Relaxed crystal structures

CsCdAuS2 (Cmme), relaxed in r2SCAN:
{"group": "Cmme", "cell": {"a": 6.669, "b": 14.118, "c": 6.115}, "sites": [["Cs", "4g", 0, 0.25, 0.2702], ["Cd", "4a", 0.25, 0, 0], ["Au", "4d", 0, 0, 0.5], ["S", "8m", 0, 0.107, 0.7884]]}

CuCd2InS4 (I-42m), relaxed in r2SCAN:
{"group": "I-42m", "cell": {"a": 5.68, "c": 11.516}, "sites": [["Cu", "2a", 0, 0, 0], ["Cd", "4d", 0, 0.5, 0.25], ["In", "2b", 0, 0, 0.5], ["S", "8i", 0.2372, 0.2372, 0.1152]]}

CuCd2GaS4 (I-42m), relaxed in r2SCAN:
{"group": "I-42m", "cell": {"a": 5.558, "c": 11.295}, "sites": [["Cu", "2a", 0, 0, 0], ["Cd", "4d", 0, 0.5, 0.25], ["Ga", "2b", 0, 0, 0.5], ["S", "8i", 0.2525, 0.2525, 0.1091]]}

CuCd2GaS4 (I-4), relaxed in r2SCAN:
{"group": "I-4", "cell": {"a": 5.622, "c": 10.996}, "sites": [["Cu", "2a", 0, 0, 0], ["Cd", "2b", 0, 0, 0.5], ["Ga", "2c", 0, 0.5, 0.25], ["Cd", "2d", 0, 0.5, 0.75], ["S", "8g", 0.2126, 0.2519, 0.1248]]}

LiCd2InS4 (Cm), relaxed in r2SCAN:
{"group": "Cm", "cell": {"a": 15.062, "b": 4.083, "c": 7.142, "beta": 118.12}, "sites": [["Li", "2a", 0, 0, 0], ["Cd", "2a", 0.2511, 0, 0.8981], ["Cd", "2a", 0.7479, 0, 0.4192], ["In", "2a", 0.502, 0, 0.476], ["S", "2a", 0.0559, 0, 0.7131], ["S", "2a", 0.3141, 0, 0.3021], ["S", "2a", 0.5591, 0, 0.2097], ["S", "2a", 0.8188, 0, 0.8118]]}

LiCd2InS4 (Pmn21), relaxed in r2SCAN:
{"group": "Pmn2_1", "cell": {"a": 8.215, "b": 7.07, "c": 6.648}, "sites": [["Cd", "4b", 0.2515, 0.3301, 0], ["Li", "2a", 0, 0.8363, -0.0028], ["In", "2a", 0, 0.1682, 0.4997], ["S", "4b", 0.2518, 0.3267, 0.384], ["S", "2a", 0, 0.8423, 0.3647], ["S", "2a", 0, 0.16, 0.872]]}

CuCd2InS4 (I-4), relaxed in r2SCAN:
{"group": "I-4", "cell": {"a": 5.724, "c": 11.334}, "sites": [["Cu", "2a", 0, 0, 0], ["Cd", "2b", 0, 0, 0.5], ["In", "2c", 0, 0.5, 0.25], ["Cd", "2d", 0, 0.5, 0.75], ["S", "8g", 0.2276, 0.2373, 0.1185]]}
